Relaxed structures from a DFT study of these cases:
- tricarbonyl(trimethylenemethane)ruthenium adsorbed on a full inhibitor layer of 1,2,4-triazole (bound by triazole + OH* → C2H2N3* + H2O; 3.4 per nm²) on amorphous SiO2 with 4.1 OH per nm²
- the reaction [C2H2N3]* + Ru(tmm)(CO)3 → [C2H2N3]Ru(tmm)(CO)2* + CO (Ru(tmm)(CO)3 = tricarbonyl(trimethylenemethane)ruthenium) at a full inhibitor layer of 1,2,4-triazole (bound by triazole + OH* → C2H2N3* + H2O; 3.4 per nm²) on amorphous SiO2 with 4.1 OH per nm²
- the reaction O-H* + Ru(tmm)(CO)3 → O-Ru(CO)3(tmm·H)* (Ru(tmm)(CO)3 = tricarbonyl(trimethylenemethane)ruthenium) at a full inhibitor layer of 1,2,4-triazole (bound by triazole + OH* → C2H2N3* + H2O; 3.4 per nm²) on amorphous SiO2 with 4.1 OH per nm²
- tricarbonyl(trimethylenemethane)ruthenium adsorbed on a full inhibitor layer of 1,2,4-triazole (bound by triazole + OH* → C2H2N3* + H2O; 3.4 per nm²), less one molecule per cell, on amorphous SiO2 with 4.1 OH per nm²
- the reaction O-H* + Ru(tmm)(CO)3 → O-Ru(CO)3(tmm·H)* (Ru(tmm)(CO)3 = tricarbonyl(trimethylenemethane)ruthenium) at a full inhibitor layer of 1,2,4-triazole (bound by triazole + OH* → C2H2N3* + H2O; 3.4 per nm²), less one molecule per cell, on amorphous SiO2 with 4.1 OH per nm²
- the reaction [C2H2N3]* + Ru(tmm)(CO)3 → [C2H2N3]Ru(tmm)(CO)2* + CO (Ru(tmm)(CO)3 = tricarbonyl(trimethylenemethane)ruthenium) at a full inhibitor layer of 1,2,4-triazole (bound by triazole + OH* → C2H2N3* + H2O; 3.4 per nm²), less one molecule per cell, on amorphous SiO2 with 4.1 OH per nm²
- the reaction Ru(tmm)(CO)3 → Ru(tmm)(CO)2* + CO (Ru(tmm)(CO)3 = tricarbonyl(trimethylenemethane)ruthenium) at a full inhibitor layer of 1,2,4-triazole (bound by triazole + OH* → C2H2N3* + H2O; 3.4 per nm²), less one molecule per cell, on amorphous SiO2 with 4.1 OH per nm²

They can include metastable forms and reference structures, such as a clean host or a free molecule. Learned potentials proposed many of the starting structures, and made any amorphous part.

A slab (C17H23N15O58RuSi29), relaxed in r2SCAN+rVV10 with the first 34 atoms held:
143
Lattice="12.0481 0 0 -0.1842 12.0409 0 0 0 30" pbc="T T F"
H 6.495 8.504 6
H 1.397 2.37 6.221
H 5.891 4.253 6.189
H 11.44 11.547 6.236
O 0.269 11.591 6.618
O 0.771 2.226 6.933
O 8.161 3.645 7.092
H 10.633 4.226 7.212
Si 6.606 3.958 7.436
Si 6.571 8.685 7.449
Si 0.771 0.764 7.654
O 7.192 10.182 7.744
H 2.94 4.14 7.884
Si 9.444 3.98 8.027
O 5.941 2.668 8.148
O 7.549 7.546 8.092
O 5.076 8.57 8.086
O 2.237 0.405 8.21
O 6.488 5.182 8.481
O 9.145 0.083 8.704
O 11.695 0.874 8.784
O 9.067 5.368 8.81
O 3.884 10.753 8.875
O 9.703 2.679 8.951
Si 7.654 6.183 8.968
Si 7.948 10.878 9.001
Si 3.326 0.06 9.346
Si 10.2 1.178 9.301
Si 4.285 9.267 9.312
O 8.806 9.659 9.647
O 2.968 8.441 9.835
O 6.863 11.426 10.101
O 5.329 9.28 10.562
O 2.308 11.819 10.685
Si 3.002 4.305 9.335
O 3.004 5.899 9.485
O 4.473 1.162 9.661
Si 5.355 2.52 9.66
O 4.37 3.745 9.984
O 1.79 3.619 10.167
O 7.303 6.478 10.507
Si 2.858 7.032 10.596
O 6.533 2.642 10.779
O 10.332 1.095 10.907
Si 9.237 9.47 11.191
O 1.421 6.813 11.326
O 10.738 9.976 11.4
O 11.731 3.273 11.573
O 4.144 7.047 11.597
Si 1.301 3.325 11.687
O 9.033 7.969 11.737
Si 7.129 11.473 11.715
O 9.04 3.165 11.771
Si 10.454 2.359 11.929
Si 7.694 7.07 11.945
Si 4.997 8.402 11.935
Si 7.589 2.463 11.99
Si 2.01 0.307 12.132
O 7.896 0.878 12.078
O 8.233 10.373 12.07
O 1.98 1.939 12.214
O 0.316 11.848 12.305
O 6.449 7.964 12.517
O 1.684 4.587 12.669
Si 11.437 10.613 12.714
Si 1.172 6.131 12.781
O 5.958 11.196 12.813
O 8.088 5.883 12.947
O 4.025 9.255 12.907
O 2.757 11.612 13.233
O 0.278 9.378 13.265
O 10.737 1.81 13.42
O 11.697 6.137 13.386
O 7.065 2.845 13.479
O 10.271 11.229 13.672
O 1.911 7.19 13.788
Si 3.36 10.297 13.963
H 8.303 9.147 14.156
Si 1.131 8.534 14.343
Si 10.221 0.631 14.382
Si 5.897 11.382 14.442
Si 8.528 5.636 14.476
O 9.104 4.152 14.654
O 6.138 0.889 14.835
O 8.723 1.043 14.811
Si 7.369 1.936 14.802
N 5.867 5.847 14.861
Si 11.275 6.589 14.906
O 2.278 9.516 14.89
O 9.679 6.69 14.968
O 4.512 10.782 14.971
C 8.137 9.616 15.11
H 9.85 4.023 15.316
N 7.172 10.544 15.304
N 7.111 6.084 15.406
O 0.022 7.926 15.371
H 3.997 6.496 15.53
C 5.066 6.484 15.689
N 0.117 11.86 15.733
N 11.133 0.455 15.853
O 2.954 1.984 16.009
N 11.847 5.411 16.078
N 11.262 4.18 16.222
N 8.819 9.402 16.215
N 7.281 2.789 16.319
H 5.29 3.556 16.462
C 6.945 6.843 16.521
N 7.223 10.944 16.623
N 5.677 7.118 16.726
C 6.267 3.468 16.91
C 0.8 5.498 16.991
C 0.394 11.527 16.976
C 3.09 1.843 17.142
N 8.383 2.862 17.138
H 1.413 6.38 17.101
H 7.777 7.175 17.122
C 8.215 10.231 17.108
C 10.766 0.425 17.16
C 11.947 3.625 17.202
H 1.312 11.021 17.234
H 9.84 0.869 17.5
H 11.718 2.639 17.573
N 0.889 4.399 17.705
N 11.499 11.876 17.892
H 5.808 0.488 17.983
C 7.943 3.584 18.148
N 6.649 3.986 18.056
H 8.52 10.312 18.141
H 3.707 10.996 18.089
C 5.495 0.894 18.938
Ru 3.37 1.622 19.015
H 8.579 3.822 18.988
C 3.434 11.427 19.046
H 6.181 1.581 19.418
C 3.697 3.479 19.381
C 1.56 1.792 19.611
O 3.85 4.584 19.621
H 2.667 10.908 19.609
C 4.614 0.125 19.758
O 0.509 1.956 20.032
C 4.155 0.786 20.939
H 3.397 0.305 21.546
H 4.831 1.452 21.461

A slab (C17H23N15O58RuSi29), relaxed in r2SCAN+rVV10 with the first 34 atoms held:
143
Lattice="12.0481 0 0 -0.1842 12.0409 0 0 0 30" pbc="T T F"
H 6.495 8.504 6
H 1.397 2.37 6.221
H 5.891 4.253 6.189
H 11.44 11.547 6.236
O 0.269 11.591 6.618
O 0.771 2.226 6.933
O 8.161 3.645 7.092
H 10.633 4.226 7.212
Si 6.606 3.958 7.436
Si 6.571 8.685 7.449
Si 0.771 0.764 7.654
O 7.192 10.182 7.744
H 2.94 4.14 7.884
Si 9.444 3.98 8.027
O 5.941 2.668 8.148
O 7.549 7.546 8.092
O 5.076 8.57 8.086
O 2.237 0.405 8.21
O 6.488 5.182 8.481
O 9.145 0.083 8.704
O 11.695 0.874 8.784
O 9.067 5.368 8.81
O 3.884 10.753 8.875
O 9.703 2.679 8.951
Si 7.654 6.183 8.968
Si 7.948 10.878 9.001
Si 3.326 0.06 9.346
Si 10.2 1.178 9.301
Si 4.285 9.267 9.312
O 8.806 9.659 9.647
O 2.968 8.441 9.835
O 6.863 11.426 10.101
O 5.329 9.28 10.562
O 2.308 11.819 10.685
Si 3.002 4.308 9.334
O 2.999 5.901 9.488
O 4.471 1.164 9.661
Si 5.353 2.521 9.658
O 4.371 3.748 9.983
O 1.791 3.62 10.166
O 7.305 6.477 10.507
Si 2.854 7.034 10.6
O 6.534 2.642 10.772
O 10.33 1.095 10.906
Si 9.232 9.473 11.195
O 1.417 6.817 11.332
O 10.727 9.99 11.416
O 11.731 3.276 11.565
O 4.141 7.047 11.599
Si 1.3 3.33 11.685
O 9.03 7.971 11.74
Si 7.129 11.478 11.714
O 9.041 3.17 11.754
Si 10.452 2.364 11.921
Si 7.695 7.064 11.948
Si 4.997 8.401 11.935
Si 7.592 2.47 11.982
Si 2.003 0.31 12.128
O 7.894 0.883 12.082
O 8.232 10.379 12.075
O 1.981 1.944 12.214
O 0.306 11.863 12.303
O 6.447 7.955 12.519
O 1.679 4.591 12.671
Si 11.429 10.63 12.726
Si 1.164 6.136 12.788
O 5.954 11.196 12.803
O 8.095 5.872 12.944
O 4.024 9.256 12.905
O 2.747 11.616 13.231
O 0.279 9.401 13.27
O 10.73 1.822 13.413
O 11.692 6.135 13.398
O 7.074 2.872 13.465
O 10.282 11.247 13.711
O 1.9 7.198 13.793
Si 3.357 10.3 13.958
H 8.253 9.12 14.178
Si 1.124 8.545 14.348
Si 10.215 0.661 14.397
Si 5.896 11.399 14.43
Si 8.535 5.608 14.471
O 9.137 4.132 14.651
O 6.132 0.911 14.794
O 8.72 1.084 14.831
Si 7.359 1.967 14.796
N 5.865 5.776 14.83
Si 11.263 6.598 14.915
O 2.277 9.522 14.889
O 9.663 6.682 14.967
O 4.511 10.798 14.955
C 8.098 9.604 15.127
H 9.854 4.017 15.345
N 7.167 10.57 15.305
N 7.101 6.009 15.397
O -0.001 7.947 15.362
H 3.984 6.409 15.488
C 5.051 6.397 15.657
N 0.15 12.038 15.781
N 11.124 0.547 15.874
N 11.838 5.453 16.112
N 8.763 9.375 16.238
N 7.171 2.82 16.3
N 11.272 4.217 16.293
H 5.072 3.233 16.404
C 6.922 6.75 16.52
N 7.223 10.982 16.622
N 5.649 7.015 16.711
C 6.038 3.296 16.88
C 0.774 5.597 17.039
C 0.462 11.816 17.042
H 1.363 6.498 17.131
H 7.741 7.08 17.139
C 8.186 10.237 17.119
C 10.77 0.589 17.182
N 8.219 3.039 17.162
C 11.953 3.716 17.308
H 4.476 9.207 17.251
H 1.407 11.376 17.32
H 9.819 0.988 17.506
H 11.743 2.741 17.716
N 0.873 4.529 17.795
H 3.846 10.854 17.784
N 11.736 0.124 17.944
C 3.906 9.788 17.964
N 6.292 3.822 18.055
C 7.633 3.635 18.181
H 8.487 10.314 18.153
H 3.7 7.166 18.347
C 2.866 9.143 18.706
C 3.122 7.772 19.034
H 8.192 3.94 19.053
O 7.118 7.964 19.475
H 2.184 10.993 19.629
H 2.439 7.253 19.696
C 6.105 8.445 19.714
C 2.299 9.924 19.764
Ru 4.424 9.274 20.077
H 1.592 9.457 20.437
C 5.147 10.983 20.54
O 5.57 12.021 20.767
C 4.215 8.605 21.86
O 4.056 8.197 22.916

A slab (C17H23N15O58RuSi29), relaxed in r2SCAN+rVV10 with the first 34 atoms held:
143
Lattice="12.0481 0 0 -0.1842 12.0409 0 0 0 30" pbc="T T F"
H 6.495 8.504 6
H 1.397 2.37 6.221
H 5.891 4.253 6.189
H 11.44 11.547 6.236
O 0.269 11.591 6.618
O 0.771 2.226 6.933
O 8.161 3.645 7.092
H 10.633 4.226 7.212
Si 6.606 3.958 7.436
Si 6.571 8.685 7.449
Si 0.771 0.764 7.654
O 7.192 10.182 7.744
H 2.94 4.14 7.884
Si 9.444 3.98 8.027
O 5.941 2.668 8.148
O 7.549 7.546 8.092
O 5.076 8.57 8.086
O 2.237 0.405 8.21
O 6.488 5.182 8.481
O 9.145 0.083 8.704
O 11.695 0.874 8.784
O 9.067 5.368 8.81
O 3.884 10.753 8.875
O 9.703 2.679 8.951
Si 7.654 6.183 8.968
Si 7.948 10.878 9.001
Si 3.326 0.06 9.346
Si 10.2 1.178 9.301
Si 4.285 9.267 9.312
O 8.806 9.659 9.647
O 2.968 8.441 9.835
O 6.863 11.426 10.101
O 5.329 9.28 10.562
O 2.308 11.819 10.685
Si 3.002 4.305 9.335
O 3.002 5.899 9.486
O 4.473 1.163 9.661
Si 5.355 2.52 9.66
O 4.371 3.746 9.984
O 1.791 3.617 10.166
O 7.303 6.478 10.507
Si 2.857 7.032 10.596
O 6.534 2.642 10.777
O 10.332 1.096 10.907
Si 9.237 9.469 11.192
O 1.42 6.813 11.327
O 10.737 9.976 11.402
O 11.732 3.275 11.573
O 4.143 7.047 11.597
Si 1.302 3.325 11.686
O 9.032 7.969 11.738
Si 7.129 11.473 11.715
O 9.04 3.165 11.77
Si 10.454 2.361 11.928
Si 7.692 7.07 11.945
Si 4.996 8.402 11.935
Si 7.589 2.463 11.989
Si 2.01 0.306 12.132
O 7.895 0.878 12.079
O 8.233 10.373 12.07
O 1.98 1.938 12.213
O 0.316 11.847 12.307
O 6.448 7.965 12.517
O 1.688 4.587 12.667
Si 11.435 10.614 12.717
Si 1.176 6.13 12.783
O 5.957 11.195 12.811
O 4.023 9.255 12.906
O 8.081 5.884 12.951
O 2.757 11.613 13.234
O 0.273 9.378 13.271
O 10.737 1.814 13.42
O 11.703 6.129 13.393
O 7.062 2.848 13.476
O 10.268 11.234 13.672
O 1.913 7.192 13.786
Si 3.36 10.297 13.963
H 8.309 9.15 14.154
Si 1.131 8.533 14.345
Si 10.219 0.636 14.383
Si 5.897 11.381 14.439
Si 8.524 5.642 14.479
O 9.096 4.156 14.659
O 6.136 0.889 14.83
O 8.723 1.053 14.813
Si 7.365 1.939 14.8
N 5.865 5.873 14.887
Si 11.277 6.585 14.91
O 2.278 9.516 14.891
O 9.681 6.692 14.964
O 4.514 10.78 14.97
C 8.144 9.621 15.107
H 9.831 4.028 15.334
N 7.176 10.547 15.3
N 7.117 6.101 15.416
O 0.026 7.921 15.374
H 4.009 6.544 15.574
C 5.079 6.522 15.721
N 0.103 11.844 15.743
N 11.127 0.457 15.855
O 2.869 2.038 16.015
N 11.835 5.411 16.093
N 8.829 9.413 16.21
N 7.263 2.795 16.315
N 11.23 4.193 16.257
H 5.266 3.554 16.427
C 6.971 6.866 16.53
N 7.229 10.951 16.618
N 5.708 7.155 16.747
C 6.239 3.474 16.888
C 0.779 5.503 17.016
C 0.37 11.512 16.988
C 3.025 1.878 17.143
N 8.354 2.879 17.145
H 1.403 6.378 17.114
H 7.813 7.194 17.118
C 8.224 10.242 17.103
C 10.754 0.438 17.16
C 11.895 3.649 17.258
H 1.278 10.994 17.253
H 9.832 0.892 17.494
H 11.646 2.675 17.648
N 0.843 4.42 17.755
H 5.756 0.502 17.915
N 11.475 11.878 17.9
N 6.604 4.003 18.034
H 3.657 11.01 18.037
C 7.899 3.608 18.144
H 8.531 10.327 18.134
C 5.461 0.897 18.88
Ru 3.338 1.624 19.006
H 8.524 3.855 18.99
C 3.402 11.429 19.004
H 6.159 1.575 19.356
C 3.669 3.477 19.384
C 1.537 1.778 19.633
O 3.824 4.579 19.637
H 2.644 10.904 19.574
C 4.595 0.118 19.707
O 0.494 1.922 20.081
C 4.158 0.763 20.905
H 4.844 1.424 21.42
H 3.412 0.275 21.52

A slab (C10H17N15O55Si29), relaxed in r2SCAN+rVV10 with the first 34 atoms held:
126
Lattice="12.0481 0 0 -0.1842 12.0409 0 0 0 27.5" pbc="T T F"
H 6.495 8.504 6
H 1.397 2.37 6.221
H 5.891 4.253 6.189
H 11.44 11.547 6.235
O 0.269 11.591 6.618
O 0.771 2.226 6.933
O 8.161 3.645 7.092
H 10.633 4.226 7.212
Si 6.606 3.958 7.436
Si 6.571 8.685 7.449
Si 0.771 0.764 7.654
O 7.192 10.182 7.743
H 2.94 4.14 7.884
Si 9.444 3.98 8.027
O 5.941 2.668 8.148
O 7.549 7.546 8.092
O 5.076 8.57 8.086
O 2.237 0.405 8.21
O 6.488 5.182 8.481
O 9.145 0.083 8.704
O 11.695 0.874 8.784
O 9.067 5.368 8.81
O 3.884 10.753 8.875
O 9.703 2.679 8.951
Si 7.654 6.183 8.968
Si 7.948 10.878 9
Si 3.326 0.06 9.347
Si 10.2 1.178 9.301
Si 4.285 9.267 9.312
O 8.806 9.659 9.647
O 2.968 8.441 9.835
O 6.863 11.426 10.101
O 5.329 9.28 10.562
O 2.308 11.819 10.685
Si 3.003 4.307 9.333
O 3.001 5.9 9.485
O 4.471 1.164 9.661
Si 5.353 2.521 9.658
O 4.37 3.748 9.983
O 1.792 3.618 10.163
O 7.307 6.474 10.509
Si 2.855 7.033 10.596
O 6.534 2.645 10.77
O 10.329 1.095 10.906
Si 9.229 9.474 11.197
O 1.416 6.815 11.323
O 10.723 9.993 11.422
O 11.731 3.276 11.559
O 4.14 7.046 11.597
Si 1.299 3.327 11.681
O 9.026 7.973 11.744
Si 7.126 11.479 11.715
O 9.04 3.172 11.757
Si 10.452 2.366 11.919
Si 4.994 8.401 11.934
Si 7.589 2.472 11.981
Si 7.691 7.064 11.951
Si 2.006 0.309 12.13
O 7.889 0.885 12.08
O 8.233 10.383 12.078
O 1.98 1.943 12.214
O 0.309 11.86 12.305
O 6.443 7.957 12.519
O 1.677 4.589 12.666
Si 11.429 10.631 12.73
Si 1.164 6.134 12.778
O 5.951 11.194 12.802
O 4.019 9.255 12.903
O 8.081 5.879 12.958
O 2.749 11.615 13.235
O 0.276 9.4 13.275
O 10.737 1.827 13.41
O 11.69 6.138 13.383
O 7.063 2.873 13.461
O 10.298 11.253 13.731
O 1.903 7.194 13.783
Si 3.359 10.297 13.96
H 8.208 9.088 14.164
Si 1.127 8.538 14.342
Si 10.218 0.674 14.4
Si 5.895 11.396 14.431
Si 8.523 5.614 14.485
O 9.114 4.133 14.659
O 6.128 0.909 14.793
O 8.716 1.089 14.816
Si 7.353 1.967 14.791
N 5.863 5.798 14.893
Si 11.267 6.587 14.906
O 2.275 9.518 14.889
O 9.67 6.674 14.974
O 4.515 10.786 14.961
C 8.09 9.591 15.108
N 7.183 10.579 15.294
H 9.819 4.02 15.366
N 7.109 6.031 15.432
O 0.009 7.931 15.36
H 3.996 6.422 15.593
C 5.066 6.414 15.741
N 0.361 0.147 15.825
N 11.112 0.598 15.888
N 11.849 5.426 16.085
N 8.782 9.37 16.204
N 7.165 2.81 16.302
N 11.23 4.225 16.313
H 5.06 3.191 16.436
C 6.95 6.77 16.562
N 7.283 11.012 16.6
N 5.683 7.033 16.784
C 6.032 3.263 16.9
C 0.839 5.524 16.956
H 1.481 6.39 16.999
C 8.245 10.258 17.084
C 0.474 11.988 17.093
C 10.722 0.608 17.187
N 8.219 3.03 17.156
H 7.786 7.103 17.156
C 11.935 3.698 17.297
H 1.448 11.637 17.397
H 9.739 0.94 17.487
H 11.692 2.743 17.732
N 0.922 4.461 17.721
N 11.702 0.214 17.972
N 6.292 3.776 18.08
H 8.577 10.35 18.106
C 7.636 3.605 18.188
H 8.201 3.908 19.057

A slab (C17H23N15O58RuSi29), relaxed in r2SCAN+rVV10 with the first 34 atoms held:
143
Lattice="12.0481 0 0 -0.1842 12.0409 0 0 0 30" pbc="T T F"
H 6.495 8.504 6
H 1.397 2.37 6.221
H 5.891 4.253 6.189
H 11.44 11.547 6.235
O 0.269 11.591 6.618
O 0.771 2.226 6.933
O 8.161 3.645 7.092
H 10.633 4.226 7.212
Si 6.606 3.958 7.436
Si 6.571 8.685 7.449
Si 0.771 0.764 7.654
O 7.192 10.182 7.744
H 2.94 4.14 7.884
Si 9.444 3.98 8.027
O 5.941 2.668 8.148
O 7.549 7.546 8.092
O 5.076 8.57 8.086
O 2.237 0.405 8.21
O 6.488 5.182 8.481
O 9.145 0.083 8.704
O 11.695 0.874 8.784
O 9.067 5.368 8.81
O 3.884 10.753 8.875
O 9.703 2.679 8.951
Si 7.654 6.183 8.968
Si 7.948 10.878 9.001
Si 3.326 0.06 9.346
Si 10.2 1.178 9.301
Si 4.285 9.267 9.312
O 8.806 9.659 9.647
O 2.968 8.441 9.835
O 6.863 11.426 10.101
O 5.329 9.28 10.562
O 2.308 11.819 10.685
Si 3.004 4.331 9.328
O 3.037 5.921 9.48
O 4.474 1.163 9.66
Si 5.348 2.524 9.665
O 4.357 3.744 9.981
O 1.769 3.692 10.157
O 7.374 6.419 10.553
Si 2.849 7.041 10.6
O 6.489 2.656 10.83
O 10.287 1.077 10.905
Si 9.229 9.451 11.191
O 1.384 6.837 11.274
O 10.733 9.983 11.346
O 11.71 3.255 11.509
O 4.116 7.06 11.622
O 9.02 3.196 11.659
Si 1.271 3.377 11.666
Si 7.134 11.47 11.7
O 9.015 7.968 11.787
Si 10.417 2.381 11.869
Si 4.977 8.42 11.942
Si 7.597 2.49 11.999
Si 7.69 7.028 12.024
Si 1.992 0.38 12.098
O 7.838 0.89 12.123
O 8.277 10.415 12.062
O 2.014 2.014 12.173
O 0.253 12.023 12.201
O 6.434 7.971 12.502
Si 11.464 10.71 12.584
O 1.539 4.652 12.666
Si 1.03 6.205 12.728
O 5.933 11.068 12.709
O 3.966 9.285 12.878
O 0.48 9.586 13.042
O 8.006 5.919 13.173
O 11.517 6.29 13.238
O 2.673 11.664 13.236
O 10.601 1.91 13.394
O 7.297 2.93 13.546
O 10.323 11.271 13.621
O 1.757 7.246 13.759
Si 3.304 10.334 13.936
H 8.625 9.513 14.119
Si 1.076 8.666 14.235
Si 5.865 11.319 14.32
Si 10.285 0.667 14.36
O 6.204 0.842 14.523
Si 11.12 6.859 14.739
Si 7.405 1.876 14.786
Si 8.255 6.015 14.814
N 5.606 6.289 14.794
O 8.797 1.023 14.94
H 11.966 3.824 14.947
O 9.542 7.044 14.893
O 2.237 9.562 14.879
O 4.471 10.842 14.909
O 11.799 8.289 15.077
C 8.323 9.941 15.055
H 3.608 6.795 15.171
N 7.119 10.522 15.237
N 6.755 6.851 15.3
H 5.488 4.121 15.439
C 4.65 6.995 15.367
N 0.505 1.536 15.498
N 11.543 0.607 15.572
C 0.375 4.511 15.642
O 8.548 4.832 15.827
N -0.053 5.787 15.835
C 6.389 7.843 16.142
N 6.796 2.618 16.245
C 5.665 3.383 16.21
N 5.081 7.974 16.201
N 9.026 9.965 16.165
C 1.366 1.109 16.401
H 10.181 3.076 16.431
N 1.404 4.231 16.409
N 7.029 10.937 16.545
C 11.705 11.715 16.502
H 2.276 1.655 16.601
H 7.1 8.416 16.712
H 11.088 10.852 16.711
N 0.77 6.37 16.783
C 8.191 10.586 17.044
N 0.816 12.01 17.047
C 1.607 5.398 17.078
N 4.875 3.108 17.223
N 6.689 1.765 17.32
H 9.281 1.793 17.28
C 10.062 2.543 17.375
H 11.011 2.052 17.602
C 9.438 7.058 17.736
H 2.4 5.532 17.799
C 5.543 2.114 17.865
O 10.076 7.992 17.869
H 11.446 4.732 18.012
C 6.653 5.656 18.043
Ru 8.58 5.37 18.073
H 8.449 10.779 18.075
O 5.558 5.85 18.278
C 9.775 3.481 18.495
C 10.611 4.606 18.683
H 5.177 1.638 18.762
H 7.911 2.554 18.967
C 8.595 3.344 19.24
H 10.769 5.012 19.675
C 8.487 5.957 19.81
H 8.55 3.678 20.27
O 8.417 6.365 20.877

A slab (C17H23N15O58RuSi29), relaxed in r2SCAN+rVV10 with the first 34 atoms held:
143
Lattice="12.0481 0 0 -0.1842 12.0409 0 0 0 30" pbc="T T F"
H 6.495 8.504 6
H 1.397 2.37 6.221
H 5.891 4.253 6.189
H 11.44 11.547 6.235
O 0.269 11.591 6.618
O 0.771 2.226 6.933
O 8.161 3.645 7.092
H 10.633 4.226 7.212
Si 6.606 3.958 7.436
Si 6.571 8.685 7.449
Si 0.771 0.764 7.654
O 7.192 10.182 7.744
H 2.94 4.14 7.884
Si 9.444 3.98 8.027
O 5.941 2.668 8.148
O 7.549 7.546 8.092
O 5.076 8.57 8.086
O 2.237 0.405 8.21
O 6.488 5.182 8.481
O 9.145 0.083 8.704
O 11.695 0.874 8.784
O 9.067 5.368 8.81
O 3.884 10.753 8.875
O 9.703 2.679 8.951
Si 7.654 6.183 8.968
Si 7.948 10.878 9.001
Si 3.326 0.06 9.346
Si 10.2 1.178 9.301
Si 4.285 9.267 9.312
O 8.806 9.659 9.647
O 2.968 8.441 9.835
O 6.863 11.426 10.101
O 5.329 9.28 10.562
O 2.308 11.819 10.685
Si 2.999 4.302 9.332
O 3.002 5.895 9.486
O 4.476 1.162 9.661
Si 5.355 2.52 9.661
O 4.366 3.743 9.988
O 1.781 3.601 10.145
O 7.322 6.451 10.523
Si 2.844 7.031 10.595
O 6.535 2.655 10.779
O 10.333 1.096 10.906
Si 9.236 9.472 11.196
O 1.406 6.803 11.314
O 10.735 9.973 11.413
O 11.731 3.279 11.591
O 4.134 7.046 11.598
Si 1.304 3.324 11.671
O 9.024 7.969 11.741
Si 7.124 11.476 11.714
O 9.047 3.168 11.786
Si 10.458 2.351 11.934
Si 4.979 8.411 11.929
Si 7.592 2.47 11.99
Si 7.691 7.073 11.958
Si 2.005 0.298 12.134
O 7.887 0.885 12.079
O 8.224 10.374 12.067
O 1.965 1.933 12.209
O 0.323 11.815 12.328
O 6.425 7.952 12.513
O 1.719 4.588 12.634
Si 11.431 10.587 12.745
Si 1.192 6.133 12.786
O 5.944 11.205 12.798
O 4.016 9.268 12.895
O 8.025 5.929 13.039
O 2.779 11.638 13.229
O 0.233 9.338 13.307
O 10.744 1.793 13.419
O 11.739 6.087 13.429
O 7.066 2.872 13.478
O 1.941 7.213 13.749
O 10.252 11.223 13.677
Si 3.352 10.305 13.959
H 8.148 9.079 14.112
H 5.462 6.14 14.267
Si 10.215 0.619 14.396
Si 1.143 8.515 14.369
Si 5.881 11.39 14.428
H 11.771 3.657 14.477
Si 8.552 5.72 14.556
O 6.103 0.906 14.805
O 8.718 1.082 14.791
Si 7.342 1.933 14.787
O 9.117 4.229 14.763
O 9.736 6.759 14.943
O 2.261 9.545 14.868
Si 11.326 6.546 14.961
O 4.509 10.78 14.963
C 8.054 9.576 15.062
O 3.866 3.594 15.183
C 5.853 6.232 15.269
N 7.177 10.588 15.267
C 3.063 4.365 15.367
O 0.08 7.871 15.411
C -0.027 3.928 15.489
N 7.174 6.096 15.557
H 9.106 3.903 15.716
N 0.088 11.821 15.745
N 11.118 0.444 15.862
N 11.862 5.192 15.96
N 8.759 9.335 16.139
N 7.232 2.708 16.354
N 0.43 3.116 16.41
N 5.154 6.461 16.355
N 7.314 11.015 16.575
N 7.335 6.241 16.914
H 5.262 2.25 17.05
N 8.357 3.18 16.992
C 8.265 10.231 17.035
C 0.478 11.707 16.998
C 10.883 0.665 17.178
C 6.243 2.631 17.283
N 0.205 5.178 17.283
C 6.105 6.459 17.332
H 1.401 11.21 17.259
H 9.997 1.174 17.526
C 0.555 3.918 17.489
H 9.849 7.491 17.624
O 2.395 8.622 17.675
N 11.855 0.189 17.919
C 1.633 7.838 18.045
H 10.844 8.988 17.985
H 8.619 10.301 18.052
C 7.95 3.374 18.231
C 10.588 7.971 18.257
H 5.881 6.619 18.375
N 6.657 3.048 18.458
H 0.911 3.585 18.45
Ru 0.324 6.726 18.81
H 8.61 3.765 18.989
H 9.755 5.669 19.243
C 10.676 7.577 19.625
C 1.536 5.772 19.893
C 10.467 6.187 19.877
H 0.003 9.182 20.128
C 11.78 8.155 20.342
O 2.261 5.263 20.63
H 10.591 5.807 20.883
H -0.081 7.825 21.357
